Relaxed structures: P-4m2 AlGaAs2(100) [zincblende (110)] on Cmcm Al2TiO5(010)

3 cells of AlGaAs2(100) on 2 of Al2TiO5(010), with [011] along [100]; the film is strained by +3.5% and −1.6% in the plane and −0.6% along its normal. The learned potential PET-MAD placed the film on the substrate, for up to three pairs of terminations. DFT then relaxed up to 6 Å on each side of the interface, with the rest of the substrate held and the rest of the film rigid, and the same atoms of each slab alone.

The interface (50 Al, 36 As, 18 Ga, 80 O and 16 Ti atoms), relaxed in r2SCAN+rVV10:
200
Lattice="7.1802 0 0 0 9.6411 0 0 0 56" pbc="T T F"
O 3.589 0.972 7.175
O 7.179 0.972 7.175
O 3.586 3.851 7.171
O 7.177 3.851 7.171
Ti 3.589 2.413 8.196
Ti 7.179 2.413 8.196
Al 3.589 5.256 8.248
Al 7.179 5.256 8.248
Al 0 9.207 8.252
Al 3.59 9.207 8.252
O 1.794 5.519 8.442
O 5.384 5.519 8.442
O 1.795 8.951 8.446
O 5.385 8.951 8.446
O 3.589 7.234 8.897
O 7.179 7.234 8.897
O 1.794 2.412 9.133
O 5.384 2.412 9.133
Ti 1.795 7.231 9.716
Ti 5.385 7.231 9.716
O 3.589 0.617 9.758
O 7.179 0.617 9.758
O 3.589 4.205 9.755
O 7.179 4.205 9.755
Al 1.793 0.648 10.128
Al 5.384 0.648 10.128
Al 1.793 4.171 10.127
Al 5.383 4.171 10.127
O 1.794 5.931 10.988
O 5.384 5.931 10.988
O 1.793 8.529 10.991
O 5.383 8.529 10.991
O 1.794 1.138 11.863
O 5.384 1.138 11.863
O 1.794 3.681 11.862
O 5.384 3.681 11.862
Al 1.795 5.361 12.737
Al 5.385 5.361 12.737
Al 1.795 9.101 12.737
Al 5.385 9.101 12.737
Ti 1.795 2.41 13.153
Ti 5.385 2.41 13.153
O 0 5.46 13.174
O 3.59 5.46 13.174
O 0 9.002 13.174
O 3.59 9.002 13.174
O 1.795 7.231 13.615
O 5.385 7.231 13.615
O 0 2.41 13.903
O 3.59 2.41 13.903
O 1.795 0.639 14.344
O 5.385 0.639 14.344
O 1.795 4.182 14.344
O 5.385 4.182 14.344
Ti 0 7.231 14.365
Ti 3.59 7.231 14.365
Al 0 0.54 14.781
Al 3.59 0.54 14.781
Al 0 4.28 14.781
Al 3.59 4.28 14.781
O 0 5.948 15.675
O 3.59 5.948 15.675
O 0 8.514 15.675
O 3.59 8.514 15.675
O 0 1.127 16.506
O 3.59 1.127 16.506
O 0 3.693 16.506
O 3.59 3.693 16.506
Al 0 5.361 17.4
Al 3.59 5.361 17.4
Al 0 9.101 17.4
Al 3.59 9.101 17.4
Ti 0 2.41 17.816
Ti 3.59 2.41 17.816
O 1.795 5.46 17.837
O 5.385 5.46 17.837
O 1.795 9.002 17.837
O 5.385 9.002 17.837
O 0 7.231 18.279
O 3.59 7.231 18.279
O 1.795 2.41 18.566
O 5.385 2.41 18.566
O 0 0.639 19.008
O 3.59 0.639 19.008
O 0 4.182 19.008
O 3.59 4.182 19.008
Ti 1.795 7.231 19.029
Ti 5.385 7.231 19.029
Al 1.795 0.54 19.445
Al 5.385 0.54 19.445
Al 1.795 4.28 19.445
Al 5.385 4.28 19.445
O 1.798 5.956 20.337
O 5.382 5.952 20.329
O 1.75 8.511 20.339
O 5.415 8.509 20.342
O 1.783 1.116 21.206
O 5.387 1.117 21.19
O 1.791 3.707 21.189
O 5.38 3.704 21.19
Al 5.39 5.41 22.033
Al 1.753 9.052 22.049
Al 1.782 5.412 22.054
Al 5.401 9.064 22.062
O 3.558 9.023 22.432
Ti 1.773 2.417 22.491
Ti 5.391 2.41 22.491
O 3.599 5.444 22.468
O 7.164 5.451 22.475
O 0.006 9.065 22.579
O 1.772 7.198 23.021
O 5.385 7.277 22.972
O 3.578 2.436 23.309
O 7.178 2.436 23.271
O 5.348 0.657 23.727
O 5.393 4.11 23.728
O 1.794 4.211 23.713
O 1.785 0.729 23.807
Ti 3.591 7.249 23.805
Al 3.562 0.456 23.946
Al 3.605 4.339 23.944
Ti 7.153 7.222 23.858
Al 7.173 4.368 24.035
Al 7.155 0.554 24.147
O 3.506 8.595 24.92
O 3.831 5.781 25.037
O 6.98 5.897 24.97
O 7.167 8.623 25.145
As 6.71 1.679 26.67
As 1.754 4.751 26.893
Al 3.953 5.781 26.875
Al 6.737 8.884 26.902
As 4.525 8.048 27.297
Al 1.634 2.496 27.477
As 5.428 4.829 28.716
Ga 5.513 2.405 28.809
As 0.79 7.994 28.834
Ga 0.624 5.545 28.892
As 3.197 1.516 28.983
Ga 3.121 8.742 29.065
As 6.712 1.581 30.824
Al 4.291 5.527 30.831
Al 6.723 8.769 30.836
Al 1.897 2.382 30.912
As 1.891 4.815 30.877
As 4.369 7.961 30.977
As 3.119 1.581 32.869
Ga 5.495 2.351 32.87
As 5.513 4.795 32.869
Ga 0.708 5.565 32.87
As 0.726 8.009 32.869
Ga 3.101 8.779 32.87
As 6.712 1.554 34.856
Al 1.893 2.337 34.856
As 1.925 4.768 34.856
Al 4.287 5.55 34.856
As 4.319 7.981 34.856
Al 6.68 8.764 34.856
As 3.119 1.581 36.843
Ga 5.495 2.351 36.844
As 5.513 4.795 36.843
Ga 0.708 5.565 36.844
As 0.726 8.009 36.843
Ga 3.101 8.779 36.844
As 6.712 1.554 38.83
Al 1.893 2.337 38.83
As 1.925 4.768 38.83
Al 4.287 5.55 38.83
As 4.319 7.981 38.83
Al 6.68 8.764 38.83
As 3.119 1.581 40.816
Ga 5.495 2.351 40.817
As 5.513 4.795 40.816
Ga 0.708 5.565 40.817
As 0.726 8.009 40.816
Ga 3.101 8.779 40.817
As 6.712 1.554 42.803
Al 1.893 2.337 42.803
As 1.925 4.768 42.803
Al 4.287 5.55 42.803
As 4.319 7.981 42.803
Al 6.68 8.764 42.803
As 3.096 1.588 44.807
Ga 5.478 2.354 44.77
As 5.489 4.801 44.807
Ga 0.692 5.568 44.77
As 0.702 8.015 44.807
Ga 3.085 8.782 44.77
As 6.727 1.559 46.757
As 1.941 4.772 46.757
As 4.334 7.986 46.757
Al 1.913 2.34 46.867
Al 4.306 5.554 46.867
Al 6.7 8.768 46.867
Ga 5.144 2.582 48.284
Ga 0.358 5.796 48.284
Ga 2.751 9.01 48.284
As 3.001 1.666 48.979
As 5.394 4.88 48.979
As 0.607 8.093 48.979

The strained slab of P-4m2 AlGaAs2(100) [zincblende (110)] alone (18 Al, 36 As and 18 Ga atoms), relaxed in r2SCAN+rVV10:
72
Lattice="7.1802 0 0 0 9.6411 0 0 0 35.84" pbc="T T F"
As 6.487 1.85 6.773
As 1.7 5.063 6.773
As 4.093 8.278 6.773
Al 1.463 2.76 7.435
Al 3.856 5.975 7.435
Al 6.25 9.188 7.435
Ga 5.408 2.506 8.896
Ga 0.621 5.72 8.896
Ga 3.014 8.934 8.896
As 3.029 1.736 8.978
As 5.422 4.949 8.978
As 0.636 8.163 8.978
As 6.586 1.742 10.945
As 1.799 4.955 10.945
As 4.193 8.169 10.945
Al 1.787 2.509 10.974
Al 4.181 5.723 10.974
Al 6.574 8.937 10.974
As 3.013 1.74 12.951
Ga 5.388 2.51 12.952
As 5.406 4.953 12.951
Ga 0.601 5.723 12.952
As 0.62 8.167 12.951
Ga 2.995 8.937 12.952
As 6.606 1.712 14.938
Al 1.787 2.495 14.938
As 1.819 4.926 14.938
Al 4.181 5.709 14.938
As 4.212 8.14 14.938
Al 6.574 8.922 14.938
As 3.013 1.74 16.924
Ga 5.388 2.51 16.925
As 5.406 4.953 16.924
Ga 0.601 5.723 16.925
As 0.62 8.167 16.924
Ga 2.995 8.937 16.925
As 6.606 1.712 18.911
Al 1.787 2.495 18.911
As 1.819 4.926 18.911
Al 4.181 5.709 18.911
As 4.212 8.14 18.911
Al 6.574 8.922 18.911
As 3.013 1.74 20.898
Ga 5.388 2.51 20.899
As 5.406 4.953 20.898
Ga 0.601 5.723 20.899
As 0.62 8.167 20.898
Ga 2.995 8.937 20.899
As 6.606 1.712 22.885
Al 1.787 2.495 22.884
As 1.819 4.926 22.885
Al 4.181 5.709 22.884
As 4.212 8.14 22.885
Al 6.574 8.922 22.884
As 2.989 1.746 24.889
Ga 5.372 2.513 24.851
As 5.383 4.96 24.889
Ga 0.585 5.726 24.851
As 0.596 8.173 24.889
Ga 2.979 8.94 24.851
As 6.621 1.717 26.839
As 1.834 4.931 26.839
As 4.228 8.144 26.839
Al 1.807 2.498 26.949
Al 4.2 5.712 26.949
Al 6.594 8.926 26.949
Ga 5.038 2.74 28.366
Ga 0.251 5.954 28.366
Ga 2.645 9.168 28.366
As 2.894 1.824 29.061
As 5.288 5.038 29.061
As 0.501 8.252 29.061

The interface (50 Al, 36 As, 18 Ga, 80 O and 16 Ti atoms), relaxed in r2SCAN+rVV10:
200
Lattice="7.1802 0 0 0 9.6411 0 0 0 56" pbc="T T F"
O 3.589 0.972 7.157
O 7.179 0.972 7.157
O 3.586 3.851 7.154
O 7.177 3.851 7.154
Ti 3.589 2.413 8.178
Ti 7.179 2.413 8.178
Al 3.589 5.256 8.231
Al 7.179 5.256 8.231
Al 0 9.207 8.234
Al 3.59 9.207 8.234
O 1.794 5.519 8.424
O 5.384 5.519 8.424
O 1.795 8.951 8.429
O 5.385 8.951 8.429
O 3.589 7.234 8.879
O 7.179 7.234 8.879
O 1.794 2.412 9.116
O 5.384 2.412 9.116
O 3.589 0.617 9.74
O 7.179 0.617 9.74
O 3.589 4.205 9.738
O 7.179 4.205 9.738
Ti 1.795 7.231 9.698
Ti 5.385 7.231 9.698
Al 1.793 0.648 10.11
Al 5.384 0.648 10.11
Al 1.793 4.171 10.11
Al 5.383 4.171 10.11
O 1.794 5.931 10.971
O 5.384 5.931 10.971
O 1.793 8.529 10.973
O 5.383 8.529 10.973
O 1.794 1.138 11.845
O 5.384 1.138 11.845
O 1.794 3.681 11.844
O 5.384 3.681 11.844
Al 1.795 5.361 12.719
Al 5.385 5.361 12.719
Al 1.795 9.101 12.719
Al 5.385 9.101 12.719
Ti 1.795 2.41 13.135
Ti 5.385 2.41 13.135
O 0 5.46 13.156
O 3.59 5.46 13.156
O 0 9.002 13.156
O 3.59 9.002 13.156
O 1.795 7.231 13.598
O 5.385 7.231 13.598
O 0 2.41 13.885
O 3.59 2.41 13.885
O 1.795 0.639 14.327
O 5.385 0.639 14.327
O 1.795 4.182 14.327
O 5.385 4.182 14.327
Ti 0 7.231 14.348
Ti 3.59 7.231 14.348
Al 0 0.54 14.763
Al 3.59 0.54 14.763
Al 0 4.28 14.763
Al 3.59 4.28 14.763
O 0 5.948 15.658
O 3.59 5.948 15.658
O 0 8.514 15.658
O 3.59 8.514 15.658
O 0 1.127 16.488
O 3.59 1.127 16.488
O 0 3.693 16.488
O 3.59 3.693 16.488
Al 0 5.361 17.383
Al 3.59 5.361 17.383
Al 0 9.101 17.383
Al 3.59 9.101 17.383
Ti 0 2.41 17.799
Ti 3.59 2.41 17.799
O 1.795 5.46 17.82
O 5.385 5.46 17.82
O 1.795 9.002 17.82
O 5.385 9.002 17.82
O 0 7.231 18.261
O 3.59 7.231 18.261
O 1.795 2.41 18.549
O 5.385 2.41 18.549
O 0 0.639 18.99
O 3.59 0.639 18.99
O 0 4.182 18.99
O 3.59 4.182 18.99
Ti 1.795 7.231 19.011
Ti 5.385 7.231 19.011
Al 1.795 0.54 19.427
Al 5.385 0.54 19.427
Al 1.795 4.28 19.427
Al 5.385 4.28 19.427
O 1.785 5.953 20.307
O 5.38 5.957 20.312
O 1.825 8.507 20.32
O 5.334 8.509 20.316
O 1.802 1.117 21.176
O 5.352 1.118 21.182
O 1.773 3.702 21.171
O 5.376 3.706 21.166
Al 1.781 5.427 22.02
Al 5.356 5.423 22.035
Al 5.331 9.041 22.037
Al 1.802 9.048 22.051
O 3.557 5.429 22.433
O 7.17 5.444 22.432
O 7.144 9.05 22.384
Ti 1.785 2.412 22.466
Ti 5.349 2.417 22.464
O 3.58 9.062 22.56
O 5.34 7.198 22.985
O 1.787 7.27 22.966
O 3.57 2.464 23.242
O 7.154 2.421 23.266
O 1.754 0.672 23.732
O 1.774 4.109 23.709
O 5.374 4.196 23.689
O 5.351 0.746 23.765
Ti 7.158 7.234 23.804
Al 7.135 0.469 23.903
Al 7.175 4.369 23.94
Ti 3.557 7.221 23.886
Al 3.564 4.356 23.965
Al 3.558 0.521 24.146
O 7.015 8.613 24.856
O 0.198 5.824 24.992
O 3.438 5.847 24.954
O 3.596 8.601 25.127
As 3.281 1.648 26.738
As 5.471 4.75 26.93
Ga 0.454 5.857 27.122
Ga 3.204 8.865 27.105
As 0.911 8.19 27.196
Ga 5.394 2.492 27.567
Al 2.069 2.375 28.837
As 2.004 4.804 28.831
As 4.537 7.966 28.949
Al 4.371 5.524 28.955
As 6.929 1.52 29.096
Al 6.878 8.737 29.137
As 3.248 1.586 30.891
Ga 0.855 5.519 30.92
Ga 3.271 8.77 30.931
Ga 5.616 2.391 31.012
As 5.629 4.818 30.957
As 0.922 7.955 31.064
As 6.853 1.56 32.949
Al 2.034 2.342 32.949
As 2.066 4.773 32.949
Al 4.428 5.556 32.949
As 4.46 7.987 32.949
Al 6.821 8.77 32.949
As 3.26 1.587 34.936
Ga 5.636 2.357 34.937
As 5.654 4.801 34.936
Ga 0.849 5.571 34.937
As 0.867 8.014 34.936
Ga 3.242 8.784 34.937
As 6.853 1.56 36.923
Al 2.034 2.342 36.922
As 2.066 4.773 36.923
Al 4.428 5.556 36.922
As 4.46 7.987 36.923
Al 6.821 8.77 36.922
As 3.26 1.587 38.909
Ga 5.636 2.357 38.91
As 5.654 4.801 38.909
Ga 0.849 5.571 38.91
As 0.867 8.014 38.909
Ga 3.242 8.784 38.91
As 6.853 1.56 40.896
Al 2.034 2.342 40.896
As 2.066 4.773 40.896
Al 4.428 5.556 40.896
As 4.46 7.987 40.896
Al 6.821 8.77 40.896
As 3.26 1.587 42.882
Ga 5.636 2.357 42.883
As 5.654 4.801 42.882
Ga 0.849 5.571 42.883
As 0.867 8.014 42.882
Ga 3.242 8.784 42.883
As 6.839 1.585 44.881
Al 2.031 2.358 44.858
As 2.052 4.799 44.881
Al 4.424 5.571 44.858
As 4.446 8.012 44.881
Al 6.818 8.785 44.858
As 3.277 1.583 46.848
As 5.671 4.797 46.848
As 0.884 8.011 46.848
Ga 5.655 2.356 46.932
Ga 0.868 5.57 46.932
Ga 3.262 8.783 46.932
Al 1.714 2.606 48.396
Al 4.107 5.82 48.396
Al 6.501 9.033 48.396
As 6.738 1.696 49.056
As 1.951 4.91 49.056
As 4.344 8.124 49.056

The strained slab of P-4m2 AlGaAs2(100) [zincblende (110)] alone (18 Al, 36 As and 18 Ga atoms), relaxed in r2SCAN+rVV10:
72
Lattice="7.1802 0 0 0 9.6411 0 0 0 35.84" pbc="T T F"
As 2.934 1.819 6.783
As 5.326 5.034 6.782
As 0.54 8.246 6.781
Ga 5.077 2.736 7.476
Ga 0.291 5.948 7.475
Ga 2.683 9.163 7.474
Al 1.846 2.492 8.891
Al 4.239 5.707 8.892
Al 6.633 8.919 8.891
As 6.661 1.711 9
As 1.874 4.924 8.999
As 4.267 8.139 8.999
As 3.032 1.737 10.948
As 5.427 4.95 10.949
As 0.639 8.163 10.949
Ga 5.415 2.503 10.988
Ga 0.628 5.716 10.987
Ga 3.022 8.931 10.987
As 6.648 1.705 12.953
Al 1.829 2.488 12.953
As 1.861 4.919 12.953
Al 4.222 5.702 12.953
As 4.254 8.133 12.953
Al 6.616 8.915 12.953
As 3.055 1.733 14.94
Ga 5.43 2.503 14.941
As 5.448 4.947 14.94
Ga 0.643 5.716 14.941
As 0.661 8.16 14.94
Ga 3.037 8.93 14.941
As 6.648 1.705 16.927
Al 1.829 2.488 16.926
As 1.861 4.919 16.927
Al 4.222 5.702 16.926
As 4.254 8.133 16.927
Al 6.616 8.915 16.926
As 3.055 1.733 18.913
Ga 5.43 2.503 18.914
As 5.448 4.947 18.913
Ga 0.643 5.716 18.914
As 0.661 8.16 18.913
Ga 3.037 8.93 18.914
As 6.648 1.705 20.9
Al 1.829 2.488 20.9
As 1.861 4.919 20.9
Al 4.222 5.702 20.9
As 4.254 8.133 20.9
Al 6.616 8.915 20.9
As 3.055 1.733 22.886
Ga 5.43 2.503 22.887
As 5.448 4.947 22.886
Ga 0.643 5.716 22.887
As 0.661 8.16 22.886
Ga 3.037 8.93 22.887
As 6.634 1.731 24.885
Al 1.825 2.503 24.862
As 1.847 4.944 24.885
Al 4.219 5.717 24.862
As 4.24 8.158 24.885
Al 6.612 8.931 24.862
As 3.072 1.729 26.852
Ga 5.45 2.502 26.936
As 5.465 4.943 26.852
Ga 0.663 5.715 26.936
As 0.679 8.157 26.852
Ga 3.056 8.929 26.936
Al 1.509 2.752 28.4
Al 3.902 5.965 28.4
Al 6.295 9.179 28.4
As 6.532 1.842 29.059
As 1.745 5.056 29.059
As 4.139 8.269 29.059
